Relaxed structures from a DFT study of Mg in place of Al at the 180° domain wall on (21-30) in wurtzite AlN

They can include metastable forms and reference structures, such as a clean host or a free molecule. Learned potentials proposed many of the starting structures, and made any amorphous part.

The defect with the wall at one place (Al161MgN162, charge -1), relaxed in r2SCAN+rVV10:
324
Lattice="14.9181 0 0 0 8.2116 0 -0.0002 2.931 27.5021" pbc="T T T"
N 2.644 0.24 0.381
N 7.615 0.24 0.378
N 12.586 0.242 0.381
Al 4.557 0.252 0.382
Al 9.53 0.252 0.378
Al 14.501 0.253 0.385
N 0.156 1.984 0.721
Al 2.07 1.971 0.719
N 5.129 1.984 0.719
Al 7.043 1.971 0.717
N 10.099 1.985 0.717
Al 12.015 1.972 0.717
N 2.639 5.527 1.401
Al 4.559 5.53 1.405
N 7.611 5.527 1.399
Al 9.531 5.53 1.403
N 12.582 5.528 1.4
Al 14.503 5.53 1.407
N 0.168 7.279 1.718
Al 2.055 7.273 1.703
N 5.142 7.279 1.715
Al 7.028 7.273 1.702
N 10.113 7.279 1.714
Al 11.999 7.274 1.702
N 2.652 2.59 2.393
Al 4.543 2.588 2.385
N 7.624 2.59 2.392
Al 9.515 2.588 2.384
N 12.596 2.59 2.392
Al 14.487 2.589 2.386
N 0.165 4.342 2.732
Al 2.057 4.346 2.722
N 5.139 4.342 2.731
Al 7.03 4.346 2.721
N 10.11 4.342 2.73
Al 12.002 4.347 2.722
N 2.647 7.867 3.404
Al 4.544 7.869 3.407
N 7.62 7.867 3.403
Al 9.516 7.869 3.406
N 12.591 7.867 3.404
Al 14.488 7.869 3.408
N 0.16 1.415 3.745
Al 2.058 1.413 3.744
N 5.134 1.415 3.745
Al 7.032 1.413 3.744
N 10.106 1.415 3.744
Al 12.004 1.413 3.744
N 2.648 4.931 4.42
Al 4.544 4.93 4.423
N 7.62 4.93 4.42
Al 9.517 4.93 4.423
N 12.592 4.931 4.42
Al 14.489 4.931 4.423
N 0.161 6.69 4.756
Al 2.06 6.691 4.755
N 5.134 6.69 4.756
Al 7.033 6.691 4.755
N 10.106 6.69 4.756
Al 12.005 6.691 4.755
N 2.647 2 5.438
Al 4.546 1.999 5.439
N 7.62 1.999 5.438
Al 9.519 1.999 5.439
N 12.592 2 5.438
Al 14.491 1.999 5.439
N 0.161 3.759 5.774
Al 2.058 3.76 5.771
N 5.134 3.759 5.774
Al 7.031 3.76 5.771
N 10.106 3.76 5.774
Al 12.003 3.76 5.772
N 2.647 7.275 6.448
Al 4.545 7.277 6.449
N 7.62 7.275 6.449
N 12.592 7.275 6.449
Al 14.49 7.278 6.449
Al 9.518 7.277 6.45
N 0.16 0.823 6.79
Al 2.057 0.821 6.787
N 5.134 0.823 6.79
Al 7.03 0.821 6.788
N 10.105 0.823 6.791
Al 12.002 0.822 6.788
N 2.653 4.348 7.462
Al 4.544 4.343 7.472
N 7.625 4.348 7.463
Al 9.516 4.343 7.473
N 12.597 4.349 7.464
Al 14.489 4.344 7.472
N 0.165 6.1 7.798
Al 2.056 6.102 7.808
N 5.139 6.1 7.8
Al 7.029 6.102 7.809
N 10.11 6.1 7.802
Al 12 6.102 7.809
N 2.655 1.41 8.478
Al 4.542 1.417 8.491
N 7.627 1.41 8.48
Al 9.514 1.417 8.493
N 12.599 1.411 8.48
Al 14.486 1.417 8.491
N 0.153 3.162 8.79
Al 2.072 3.159 8.788
N 5.125 3.162 8.793
Al 7.045 3.16 8.79
N 10.097 3.163 8.795
Al 12.017 3.161 8.791
N 2.643 6.706 9.472
Al 4.557 6.719 9.475
N 7.614 6.705 9.475
Al 9.529 6.718 9.478
N 12.585 6.707 9.474
Al 14.5 6.72 9.472
N 0.157 8.449 9.812
Al 2.07 8.437 9.813
N 5.129 8.449 9.814
Al 7.043 8.437 9.815
N 10.1 8.449 9.817
Al 12.015 8.438 9.816
Al 0.256 3.771 10.573
N 2.172 3.758 10.562
Al 5.228 3.77 10.575
N 7.143 3.758 10.566
Al 10.202 3.771 10.578
N 12.115 3.76 10.566
Al 2.744 5.489 10.909
N 4.66 5.503 10.901
Al 7.714 5.49 10.913
N 9.629 5.503 10.905
Al 12.689 5.491 10.912
N 14.604 5.503 10.891
Al 0.254 9.048 11.598
N 2.175 9.045 11.584
Al 5.226 9.048 11.6
N 7.146 9.046 11.587
Al 10.2 9.048 11.604
N 12.118 9.046 11.588
Al 2.755 2.58 11.898
N 4.643 2.586 11.899
Al 7.729 2.58 11.9
N 9.615 2.586 11.903
Al 12.703 2.581 11.901
N 14.589 2.586 11.894
Al 0.271 6.107 12.566
N 2.162 6.109 12.571
Al 5.24 6.106 12.578
N 7.13 6.109 12.578
Al 10.214 6.106 12.582
N 12.102 6.109 12.575
Al 2.752 7.864 12.917
N 4.645 7.859 12.916
Al 7.724 7.865 12.919
N 9.615 7.86 12.92
Al 12.699 7.864 12.92
N 14.591 7.856 12.908
Al 0.262 3.176 13.601
N 2.163 3.173 13.587
Al 5.235 3.175 13.602
N 7.132 3.173 13.591
Al 10.213 3.175 13.606
N 12.108 3.174 13.592
Al 2.748 4.932 13.938
N 4.649 4.934 13.926
Al 7.721 4.931 13.939
N 9.616 4.933 13.931
Al 12.699 4.934 13.941
N 14.594 4.94 13.9
Al 0.265 8.44 14.614
N 2.164 8.445 14.605
Al 5.232 8.448 14.618
N 7.129 8.449 14.609
Al 10.21 8.449 14.621
N 12.103 8.448 14.608
N 4.647 1.995 14.942
N 9.614 1.997 14.946
N 14.594 1.978 14.924
Al 2.744 1.997 14.951
Al 7.718 1.998 14.951
Al 12.697 1.996 14.955
Al 0.257 5.51 15.618
N 2.164 5.519 15.618
Al 5.235 5.518 15.627
N 7.133 5.519 15.624
Al 10.201 5.519 15.633
N 12.088 5.524 15.618
Al 2.743 7.275 15.974
N 4.647 7.277 15.966
Al 7.716 7.279 15.969
N 9.609 7.279 15.966
Al 12.694 7.276 15.973
N 14.591 7.278 15.962
Al 0.257 2.594 16.627
N 2.165 2.583 16.635
Al 5.233 2.584 16.643
N 7.132 2.581 16.641
Al 10.201 2.583 16.649
N 12.086 2.576 16.639
N 14.551 4.307 16.852
Al 2.754 4.346 16.989
N 4.663 4.34 16.964
Al 7.71 4.345 16.989
N 9.609 4.345 16.985
Al 12.705 4.339 16.969
Al 0.254 7.877 17.674
N 2.163 7.867 17.659
Al 5.231 7.868 17.664
N 7.13 7.863 17.659
Al 10.201 7.863 17.664
N 12.088 7.867 17.655
Al 2.74 9.627 18.001
N 4.646 9.628 17.999
Al 7.715 9.621 18.001
N 9.606 9.622 18.001
Al 12.695 9.624 17.999
N 14.591 9.646 17.989
Mg 0.247 4.926 18.675
N 2.294 4.929 18.677
Al 5.197 4.93 18.679
N 7.114 4.929 18.678
Al 10.219 4.93 18.678
N 12.115 4.928 18.678
Al 2.752 6.684 19.016
N 4.662 6.708 19.022
Al 7.709 6.685 19.016
N 9.609 6.687 19.018
Al 12.706 6.704 19.02
N 14.553 6.814 19.042
Al 0.25 10.203 19.71
N 2.162 10.203 19.699
Al 5.231 10.206 19.697
N 7.13 10.205 19.696
Al 10.202 10.207 19.694
N 12.089 10.197 19.695
N 4.662 3.745 20.05
Al 12.706 3.744 20.043
Al 2.752 3.759 20.028
Al 7.71 3.758 20.028
N 9.61 3.758 20.032
N 14.552 3.673 20.136
Al 0.256 7.279 20.708
N 2.165 7.275 20.719
Al 5.232 7.278 20.713
N 7.131 7.276 20.717
Al 10.201 7.275 20.71
N 12.087 7.275 20.723
Al 2.742 9.034 21.049
Al 7.717 9.035 21.049
Al 12.7 9.031 21.048
N 4.646 9.035 21.059
N 9.61 9.036 21.055
N 14.593 9.027 21.083
Al 0.256 4.324 21.734
N 2.164 4.339 21.737
Al 5.234 4.34 21.729
N 7.133 4.343 21.732
Al 10.201 4.343 21.725
N 12.088 4.344 21.739
Al 2.744 6.098 22.061
N 4.648 6.1 22.071
Al 7.718 6.102 22.065
N 9.61 6.102 22.071
Al 12.695 6.099 22.06
N 14.591 6.095 22.077
Al 5.23 9.622 22.746
Al 10.208 9.622 22.742
Al 0.259 9.626 22.753
N 2.163 9.623 22.755
N 7.13 9.622 22.75
N 12.104 9.623 22.751
Al 2.749 3.172 23.079
N 4.648 3.17 23.093
Al 7.721 3.17 23.077
N 9.615 3.169 23.087
Al 12.7 3.173 23.077
N 14.593 3.169 23.122
Al 0.262 6.686 23.755
N 2.163 6.685 23.767
Al 5.233 6.688 23.756
N 7.131 6.687 23.765
Al 10.21 6.688 23.753
N 12.106 6.687 23.765
Al 2.75 8.444 24.094
N 4.648 8.446 24.107
Al 7.724 8.444 24.092
N 9.62 8.447 24.104
Al 12.7 8.445 24.091
N 14.596 8.444 24.114
Al 0.269 3.756 24.792
N 2.162 3.76 24.785
Al 5.238 3.755 24.78
N 7.13 3.76 24.778
Al 10.212 3.755 24.775
N 12.101 3.76 24.781
Al 2.754 5.514 25.117
N 4.646 5.512 25.119
Al 7.727 5.514 25.115
N 9.617 5.512 25.116
Al 12.701 5.514 25.115
N 14.591 5.513 25.125
Al 0.271 9.04 25.801
N 2.158 9.034 25.798
Al 5.242 9.04 25.798
N 7.129 9.034 25.794
Al 10.216 9.041 25.795
N 12.102 9.035 25.795
Al 2.741 10.783 26.098
N 4.662 10.786 26.112
Al 7.712 10.784 26.095
N 9.631 10.786 26.108
Al 12.688 10.784 26.096
N 14.608 10.785 26.121
Al 0.257 6.132 26.787
N 2.172 6.117 26.794
Al 5.229 6.131 26.784
N 7.144 6.117 26.791
Al 10.201 6.131 26.781
N 12.116 6.119 26.792
Al 2.743 7.849 27.121
Al 7.715 7.849 27.119
N 4.658 7.861 27.132
N 9.629 7.862 27.129
Al 12.688 7.85 27.119
N 14.603 7.862 27.136

The defect with the wall at one place (Al161MgN162, charge -1), relaxed in r2SCAN+rVV10:
324
Lattice="14.9181 0 0 0 8.2116 0 -0.0002 2.931 27.5021" pbc="T T T"
N 2.64 0.241 0.371
N 7.612 0.24 0.371
N 12.584 0.24 0.368
Al 4.554 0.252 0.384
Al 9.527 0.251 0.381
Al 14.5 0.252 0.378
N 0.152 1.984 0.697
Al 2.067 1.972 0.718
N 5.127 1.984 0.711
Al 7.041 1.971 0.719
N 10.096 1.984 0.707
Al 12.012 1.97 0.715
N 2.637 5.527 1.393
Al 4.556 5.529 1.409
N 7.609 5.527 1.393
Al 9.53 5.529 1.406
N 12.581 5.526 1.39
Al 14.502 5.53 1.404
N 0.167 7.278 1.699
Al 2.053 7.274 1.707
N 5.141 7.279 1.709
Al 7.027 7.272 1.706
N 10.113 7.278 1.705
Al 12.001 7.273 1.704
N 2.654 2.59 2.381
Al 4.542 2.587 2.388
N 7.625 2.59 2.384
Al 9.516 2.587 2.383
N 12.593 2.59 2.377
Al 14.485 2.588 2.371
N 0.165 4.338 2.714
Al 2.056 4.345 2.725
N 5.141 4.341 2.726
Al 7.031 4.346 2.725
N 10.111 4.34 2.722
Al 12.003 4.345 2.722
N 2.648 7.867 3.398
Al 4.543 7.868 3.412
N 7.623 7.866 3.396
Al 9.52 7.868 3.408
N 12.593 7.866 3.393
Al 14.494 7.869 3.406
N 0.161 1.421 3.706
Al 2.056 1.415 3.747
N 5.14 1.414 3.737
Al 7.035 1.412 3.744
N 10.107 1.415 3.732
Al 12.008 1.413 3.744
N 2.652 4.929 4.413
Al 4.545 4.93 4.427
N 7.626 4.93 4.414
Al 9.523 4.929 4.424
N 12.591 4.927 4.411
Al 14.491 4.921 4.42
N 0.162 6.671 4.729
N 10.108 6.688 4.748
Al 2.058 6.689 4.761
N 5.142 6.69 4.752
Al 7.038 6.69 4.757
Al 12.011 6.69 4.757
N 2.668 2.005 5.424
Al 4.554 2 5.439
N 7.622 2 5.429
Al 9.521 1.999 5.433
N 12.591 2 5.424
Al 14.499 1.991 5.423
N 0.164 3.759 5.768
Al 2.062 3.757 5.779
N 5.146 3.76 5.772
Al 7.039 3.76 5.775
N 10.109 3.758 5.772
Al 12.013 3.756 5.779
N 2.669 7.269 6.445
N 7.624 7.274 6.447
Al 9.523 7.277 6.449
N 12.591 7.276 6.441
Al 14.499 7.287 6.432
Al 4.555 7.276 6.455
N 0.204 0.788 6.657
Al 2.051 0.82 6.775
N 5.146 0.826 6.791
Al 7.045 0.826 6.795
N 10.092 0.821 6.769
Al 12.001 0.828 6.795
N 2.668 4.348 7.46
Al 4.554 4.345 7.47
N 7.626 4.344 7.465
Al 9.524 4.349 7.47
N 12.593 4.348 7.465
Al 14.502 4.359 7.48
N 0.165 6.128 7.795
Al 2.06 6.106 7.805
N 5.149 6.103 7.806
Al 7.04 6.103 7.807
N 10.109 6.109 7.805
Al 12.016 6.108 7.807
N 2.64 1.409 8.483
Al 4.537 1.411 8.484
N 7.641 1.41 8.484
Al 9.558 1.411 8.484
N 12.462 1.41 8.483
Mg 14.511 1.408 8.481
Al 2.05 3.185 8.826
N 5.147 3.168 8.823
Al 7.046 3.166 8.822
N 10.094 3.189 8.828
Al 12.004 3.165 8.822
N 0.202 3.295 8.848
N 2.667 6.678 9.501
Al 4.553 6.688 9.499
N 7.625 6.686 9.502
Al 9.524 6.687 9.503
N 12.594 6.684 9.505
Al 14.505 6.685 9.516
Al 2.05 8.437 9.849
N 5.145 8.45 9.838
Al 7.045 8.451 9.834
Al 12.004 8.452 9.834
N 0.203 8.366 9.942
N 10.094 8.438 9.855
N 2.669 3.756 10.529
Al 4.554 3.756 10.516
N 7.624 3.757 10.522
Al 9.523 3.759 10.519
N 12.591 3.756 10.525
Al 14.499 3.76 10.514
N 0.163 5.509 10.889
Al 2.055 5.513 10.853
N 5.145 5.517 10.861
Al 7.038 5.516 10.855
N 10.109 5.516 10.865
Al 12.013 5.515 10.855
N 2.667 9.037 11.545
Al 4.554 9.035 11.53
N 7.622 9.035 11.538
Al 9.521 9.032 11.535
N 12.592 9.032 11.543
Al 14.5 9.017 11.54
N 0.164 2.576 11.883
Al 2.061 2.58 11.866
N 5.145 2.583 11.877
Al 7.038 2.583 11.871
N 10.108 2.582 11.877
Al 12.011 2.579 11.867
Al 4.547 6.103 12.548
N 2.651 6.104 12.557
N 7.625 6.103 12.556
Al 9.525 6.103 12.552
N 12.592 6.104 12.561
Al 14.496 6.107 12.559
N 0.162 7.862 12.928
Al 2.055 7.865 12.883
N 5.141 7.862 12.893
Al 7.034 7.862 12.883
N 10.107 7.863 12.898
Al 12.007 7.864 12.885
N 2.649 3.168 13.571
Al 4.545 3.17 13.559
N 7.624 3.168 13.571
Al 9.522 3.169 13.562
N 12.593 3.166 13.572
Al 14.493 3.167 13.561
N 0.16 4.925 13.92
Al 2.055 4.926 13.897
N 5.135 4.928 13.909
Al 7.031 4.926 13.898
N 10.107 4.927 13.913
Al 12.006 4.925 13.899
Al 4.543 8.447 14.581
Al 9.518 8.448 14.586
Al 14.487 8.449 14.598
N 2.654 8.453 14.587
N 7.626 8.453 14.584
N 12.594 8.453 14.591
N 0.164 1.994 14.931
Al 2.054 1.995 14.921
N 5.139 1.993 14.921
Al 7.029 1.995 14.921
N 10.11 1.993 14.925
Al 12.001 1.995 14.923
N 2.653 5.516 15.601
Al 4.539 5.522 15.601
N 7.626 5.515 15.6
Al 9.513 5.521 15.604
N 12.597 5.515 15.604
Al 14.485 5.521 15.607
N 0.148 7.266 15.927
Al 2.068 7.266 15.902
N 5.124 7.267 15.914
Al 7.043 7.265 15.901
N 10.094 7.267 15.918
Al 12.014 7.264 15.904
N 2.64 2.6 16.597
Al 4.554 2.612 16.587
N 7.611 2.598 16.597
Al 9.527 2.612 16.59
N 12.583 2.599 16.6
Al 14.499 2.613 16.593
N 0.153 4.343 16.941
Al 2.067 4.331 16.925
N 5.126 4.343 16.935
Al 7.04 4.33 16.925
N 10.098 4.342 16.938
Al 12.013 4.33 16.927
Al 0.255 7.877 17.693
N 2.17 7.866 17.688
Al 5.226 7.876 17.686
N 7.141 7.864 17.686
Al 10.198 7.876 17.689
N 12.112 7.864 17.689
Al 2.741 9.596 18.025
N 4.656 9.608 18.025
Al 7.712 9.595 18.025
N 9.627 9.608 18.027
Al 12.685 9.594 18.026
N 14.6 9.608 18.029
Al 0.253 4.943 18.715
N 2.173 4.94 18.708
Al 5.224 4.942 18.711
N 7.145 4.939 18.707
Al 10.197 4.942 18.713
N 12.117 4.939 18.709
Al 2.756 6.686 19.01
N 4.643 6.692 19.022
Al 7.728 6.685 19.01
N 9.614 6.691 19.023
Al 12.701 6.685 19.011
N 14.588 6.691 19.026
Al 0.269 10.212 19.694
N 2.159 10.214 19.7
Al 5.241 10.212 19.692
N 7.131 10.213 19.7
Al 10.213 10.212 19.693
N 12.104 10.214 19.701
Al 2.754 3.759 20.029
N 4.645 3.754 20.038
Al 7.725 3.759 20.029
N 9.617 3.754 20.039
Al 12.699 3.759 20.03
N 14.59 3.754 20.04
Al 0.267 7.281 20.716
N 2.164 7.279 20.712
Al 5.239 7.281 20.714
N 7.136 7.279 20.711
Al 10.212 7.281 20.715
N 12.108 7.279 20.712
Al 2.752 9.037 21.052
N 4.65 9.039 21.052
Al 7.724 9.036 21.052
N 9.622 9.039 21.053
Al 12.697 9.036 21.052
N 14.595 9.039 21.053
Al 0.266 4.343 21.731
N 2.163 4.343 21.728
Al 5.239 4.342 21.73
N 7.135 4.343 21.727
Al 10.211 4.342 21.73
N 12.108 4.343 21.728
Al 2.751 6.104 22.063
N 4.65 6.103 22.064
Al 7.723 6.103 22.063
N 9.622 6.102 22.064
Al 12.696 6.103 22.063
N 14.595 6.103 22.064
Al 0.265 9.623 22.747
N 2.164 9.624 22.746
Al 5.237 9.623 22.747
N 7.136 9.623 22.745
Al 10.209 9.623 22.747
N 12.108 9.623 22.745
Al 2.753 3.172 23.08
N 4.649 3.172 23.082
Al 7.725 3.172 23.079
N 9.621 3.171 23.082
Al 12.698 3.172 23.079
N 14.595 3.172 23.081
Al 0.266 6.69 23.757
N 2.164 6.687 23.757
Al 5.238 6.689 23.758
N 7.136 6.687 23.757
Al 10.21 6.689 23.757
N 12.108 6.687 23.756
Al 2.753 8.445 24.096
N 4.65 8.447 24.099
Al 7.725 8.445 24.096
N 9.622 8.447 24.098
Al 12.699 8.445 24.095
N 14.596 8.447 24.097
Al 0.267 3.756 24.779
N 2.159 3.761 24.771
Al 5.239 3.755 24.781
N 7.131 3.76 24.771
Al 10.212 3.755 24.78
N 12.103 3.76 24.77
Al 2.755 5.514 25.117
N 4.646 5.512 25.11
Al 7.726 5.514 25.117
N 9.617 5.512 25.108
Al 12.7 5.514 25.115
N 14.59 5.513 25.106
Al 0.269 9.041 25.799
N 2.156 9.035 25.788
Al 5.242 9.041 25.801
N 7.128 9.034 25.788
Al 10.214 9.04 25.799
N 12.1 9.034 25.786
Al 2.739 10.784 26.099
N 4.659 10.787 26.103
Al 7.71 10.784 26.098
N 9.63 10.786 26.101
Al 12.684 10.783 26.095
N 14.603 10.786 26.098
Al 0.255 6.132 26.779
N 2.171 6.119 26.782
Al 5.226 6.13 26.786
N 7.142 6.118 26.783
Al 10.198 6.131 26.783
N 12.113 6.118 26.78
Al 7.712 7.849 27.123
Al 12.685 7.849 27.12
Al 2.741 7.85 27.124
N 4.655 7.861 27.125
N 9.626 7.861 27.122
N 14.599 7.861 27.119

The defect with the wall at one place (Al161MgN162, charge -1), relaxed in r2SCAN+rVV10:
324
Lattice="14.9181 0 0 0 8.2116 0 -0.0002 2.931 27.5021" pbc="T T T"
N 2.64 0.241 0.374
N 7.613 0.241 0.374
N 12.585 0.241 0.374
Al 4.555 0.253 0.381
Al 9.527 0.253 0.38
Al 14.499 0.253 0.381
N 0.153 1.985 0.714
Al 2.068 1.971 0.718
N 5.126 1.985 0.714
Al 7.041 1.971 0.717
N 10.098 1.985 0.714
Al 12.013 1.972 0.718
N 2.636 5.528 1.395
Al 4.556 5.53 1.405
N 7.609 5.527 1.395
Al 9.529 5.53 1.405
N 12.58 5.528 1.395
Al 14.501 5.531 1.404
N 0.166 7.28 1.709
Al 2.053 7.273 1.702
N 5.139 7.279 1.71
Al 7.026 7.273 1.702
N 10.111 7.28 1.71
Al 11.998 7.274 1.703
N 2.65 2.59 2.387
Al 4.541 2.588 2.385
N 7.623 2.59 2.388
Al 9.514 2.588 2.386
N 12.595 2.59 2.388
Al 14.486 2.589 2.385
N 0.164 4.342 2.723
Al 2.055 4.347 2.721
N 5.137 4.342 2.725
Al 7.029 4.347 2.722
N 10.109 4.342 2.726
Al 12 4.347 2.722
N 2.645 7.867 3.397
Al 4.542 7.869 3.407
N 7.618 7.867 3.398
Al 9.515 7.869 3.408
N 12.59 7.867 3.399
Al 14.487 7.869 3.407
N 0.159 1.415 3.738
Al 2.056 1.413 3.744
N 5.133 1.415 3.739
Al 7.03 1.413 3.744
N 10.105 1.415 3.74
Al 12.003 1.413 3.746
N 2.647 4.931 4.412
Al 4.543 4.93 4.422
N 7.62 4.931 4.414
Al 9.516 4.93 4.423
N 12.59 4.931 4.415
Al 14.488 4.931 4.419
N 0.159 6.691 4.75
Al 2.058 6.691 4.755
N 5.133 6.69 4.751
Al 7.032 6.691 4.755
N 10.105 6.691 4.752
Al 12.005 6.692 4.758
N 2.646 1.999 5.431
Al 4.545 1.998 5.439
N 7.62 1.999 5.433
Al 9.52 1.998 5.44
N 12.591 2 5.435
Al 14.491 1.999 5.439
N 0.16 3.76 5.759
Al 2.056 3.76 5.769
N 5.135 3.758 5.766
Al 7.031 3.759 5.77
N 10.105 3.759 5.77
Al 12.002 3.76 5.773
N 2.646 7.275 6.443
Al 4.543 7.277 6.45
N 7.621 7.275 6.444
N 12.591 7.275 6.447
Al 9.519 7.277 6.452
Al 14.49 7.278 6.451
N 0.158 0.824 6.784
Al 2.054 0.821 6.788
N 5.134 0.822 6.784
Al 7.029 0.821 6.787
N 10.106 0.823 6.788
Al 12.005 0.823 6.794
N 2.657 4.349 7.451
Al 4.545 4.343 7.469
N 7.624 4.348 7.457
Al 9.515 4.343 7.473
N 12.594 4.348 7.46
Al 14.489 4.342 7.463
N 0.165 6.096 7.79
Al 2.055 6.099 7.807
N 5.14 6.099 7.795
Al 7.028 6.102 7.807
N 10.109 6.099 7.8
Al 12.001 6.102 7.813
N 2.66 1.409 8.471
Al 4.543 1.416 8.49
N 7.625 1.409 8.475
Al 9.511 1.416 8.492
N 12.598 1.413 8.485
Al 14.49 1.419 8.499
N 0.165 3.166 8.762
Al 2.076 3.16 8.783
N 5.129 3.163 8.786
Al 7.047 3.16 8.788
N 10.088 3.162 8.792
Al 12.012 3.164 8.797
N 2.649 6.7 9.467
Al 4.557 6.715 9.476
N 7.61 6.704 9.471
Al 9.525 6.717 9.479
N 12.583 6.707 9.475
Al 14.502 6.711 9.473
N 0.17 8.43 9.791
Al 2.075 8.432 9.809
N 5.132 8.446 9.81
Al 7.044 8.437 9.813
N 10.091 8.448 9.814
Al 12.01 8.437 9.823
Al 0.253 3.764 10.559
N 2.179 3.759 10.553
Al 5.229 3.771 10.571
N 7.145 3.76 10.561
Al 10.189 3.773 10.579
N 12.088 3.771 10.565
Al 2.738 5.488 10.913
N 4.662 5.504 10.905
Al 7.707 5.491 10.912
N 9.616 5.505 10.908
Al 12.688 5.489 10.919
N 14.604 5.503 10.9
N 2.184 9.043 11.576
Al 5.224 9.046 11.596
N 7.147 9.041 11.587
Al 10.186 9.047 11.604
N 12.089 9.04 11.594
Al 0.251 9.056 11.576
N 14.545 2.546 11.763
Al 2.765 2.582 11.899
N 4.662 2.581 11.885
Al 7.716 2.581 11.904
N 9.603 2.588 11.908
Al 12.709 2.575 11.881
Al 0.26 6.121 12.589
N 2.163 6.112 12.578
Al 5.237 6.11 12.582
N 7.128 6.108 12.582
Al 10.207 6.107 12.581
N 12.087 6.114 12.576
Al 2.745 7.869 12.916
N 4.645 7.864 12.923
Al 7.718 7.863 12.919
N 9.603 7.859 12.926
Al 12.699 7.868 12.918
N 14.589 7.885 12.91
Mg 0.248 3.17 13.592
N 2.296 3.17 13.591
Al 5.201 3.175 13.602
N 7.115 3.172 13.597
Al 10.223 3.175 13.603
N 12.118 3.172 13.597
Al 2.753 4.924 13.935
Al 7.711 4.926 13.938
N 9.611 4.931 13.938
Al 12.708 4.946 13.942
N 4.663 4.951 13.942
N 14.556 5.058 13.96
Al 0.253 8.443 14.632
N 2.163 8.442 14.618
Al 5.234 8.446 14.621
N 7.131 8.445 14.618
Al 10.205 8.447 14.618
N 12.091 8.437 14.617
Al 2.751 2 14.944
Al 7.71 1.999 14.947
N 4.662 1.986 14.969
N 9.611 1.998 14.952
Al 12.706 1.986 14.962
N 14.554 1.914 15.053
Al 0.257 5.52 15.626
N 2.165 5.516 15.637
Al 5.233 5.519 15.633
N 7.132 5.517 15.637
Al 10.202 5.516 15.631
N 12.088 5.517 15.643
Al 2.743 7.275 15.968
N 4.646 7.276 15.979
Al 7.718 7.276 15.97
N 9.61 7.277 15.976
Al 12.701 7.273 15.968
N 14.593 7.268 16.002
Al 5.234 2.581 16.649
Al 10.202 2.584 16.645
Al 0.256 2.566 16.652
N 2.164 2.58 16.656
N 7.133 2.583 16.653
N 12.089 2.584 16.66
Al 2.744 4.339 16.98
N 4.648 4.342 16.991
Al 7.718 4.343 16.985
N 9.611 4.343 16.991
Al 12.695 4.34 16.98
N 14.592 4.336 16.996
Al 0.261 7.867 17.67
N 2.163 7.863 17.673
Al 5.231 7.863 17.665
N 7.129 7.862 17.669
Al 10.209 7.863 17.661
N 12.104 7.864 17.67
Al 2.747 9.623 18.002
N 4.648 9.622 18.013
Al 7.72 9.621 18.001
N 9.614 9.62 18.008
Al 12.699 9.624 18
N 14.593 9.62 18.041
Al 0.262 4.927 18.675
N 2.162 4.929 18.685
Al 5.232 4.929 18.677
N 7.13 4.931 18.685
Al 10.21 4.929 18.675
N 12.105 4.93 18.685
Al 2.747 6.689 19.017
N 4.646 6.689 19.025
Al 7.721 6.689 19.016
N 9.618 6.689 19.022
Al 12.697 6.69 19.015
N 14.594 6.687 19.032
Al 0.265 10.21 19.707
N 2.164 10.209 19.707
Al 5.234 10.209 19.697
N 7.133 10.209 19.701
Al 10.209 10.208 19.692
N 12.104 10.209 19.704
Al 2.749 3.757 20.032
N 4.648 3.757 20.04
Al 7.722 3.757 20.031
N 9.619 3.757 20.037
Al 12.697 3.757 20.03
N 14.594 3.759 20.045
Al 0.264 7.276 20.713
N 2.163 7.276 20.719
Al 5.236 7.276 20.711
N 7.134 7.276 20.716
Al 10.21 7.276 20.708
N 12.107 7.277 20.716
Al 7.723 9.036 21.049
Al 12.697 9.036 21.049
Al 2.751 9.035 21.051
N 4.649 9.035 21.058
N 9.62 9.036 21.055
N 14.594 9.035 21.066
Al 0.264 4.345 21.728
N 2.163 4.344 21.732
Al 5.237 4.343 21.726
N 7.135 4.344 21.73
Al 10.21 4.343 21.724
N 12.107 4.344 21.73
Al 2.751 6.103 22.066
N 4.649 6.102 22.07
Al 7.724 6.103 22.064
N 9.621 6.103 22.068
Al 12.697 6.103 22.064
N 14.594 6.103 22.074
Al 5.237 9.622 22.746
N 7.136 9.623 22.748
Al 10.209 9.622 22.744
N 12.108 9.623 22.75
Al 0.264 9.622 22.75
N 2.164 9.623 22.752
Al 2.753 3.172 23.078
N 4.65 3.171 23.085
Al 7.725 3.171 23.077
N 9.622 3.172 23.083
Al 12.698 3.172 23.077
N 14.595 3.172 23.087
Al 0.265 6.69 23.759
N 2.163 6.687 23.764
Al 5.238 6.689 23.758
N 7.136 6.687 23.761
Al 10.211 6.689 23.756
N 12.108 6.687 23.762
Al 2.754 8.445 24.096
N 4.651 8.447 24.103
Al 7.726 8.445 24.093
N 9.623 8.447 24.102
Al 12.699 8.445 24.094
N 14.595 8.447 24.107
Al 0.267 3.756 24.779
N 2.159 3.761 24.775
Al 5.24 3.756 24.778
N 7.131 3.76 24.773
Al 10.212 3.756 24.777
N 12.104 3.761 24.774
Al 2.755 5.514 25.117
N 4.646 5.512 25.114
Al 7.728 5.514 25.116
N 9.618 5.512 25.113
Al 12.7 5.514 25.116
N 14.591 5.512 25.116
Al 0.27 9.041 25.8
N 2.157 9.035 25.792
Al 5.243 9.041 25.799
N 7.129 9.035 25.791
Al 10.215 9.041 25.798
N 12.101 9.035 25.791
Al 2.74 10.784 26.096
N 4.66 10.787 26.106
Al 7.712 10.784 26.095
N 9.632 10.787 26.105
Al 12.684 10.784 26.096
N 14.604 10.787 26.106
Al 0.254 6.131 26.785
N 2.17 6.118 26.788
Al 5.228 6.131 26.784
N 7.143 6.118 26.787
Al 10.2 6.131 26.783
N 12.115 6.118 26.787
Al 2.741 7.85 27.121
Al 7.714 7.85 27.12
Al 12.685 7.85 27.12
N 4.656 7.862 27.127
N 9.628 7.862 27.126
N 14.6 7.862 27.127
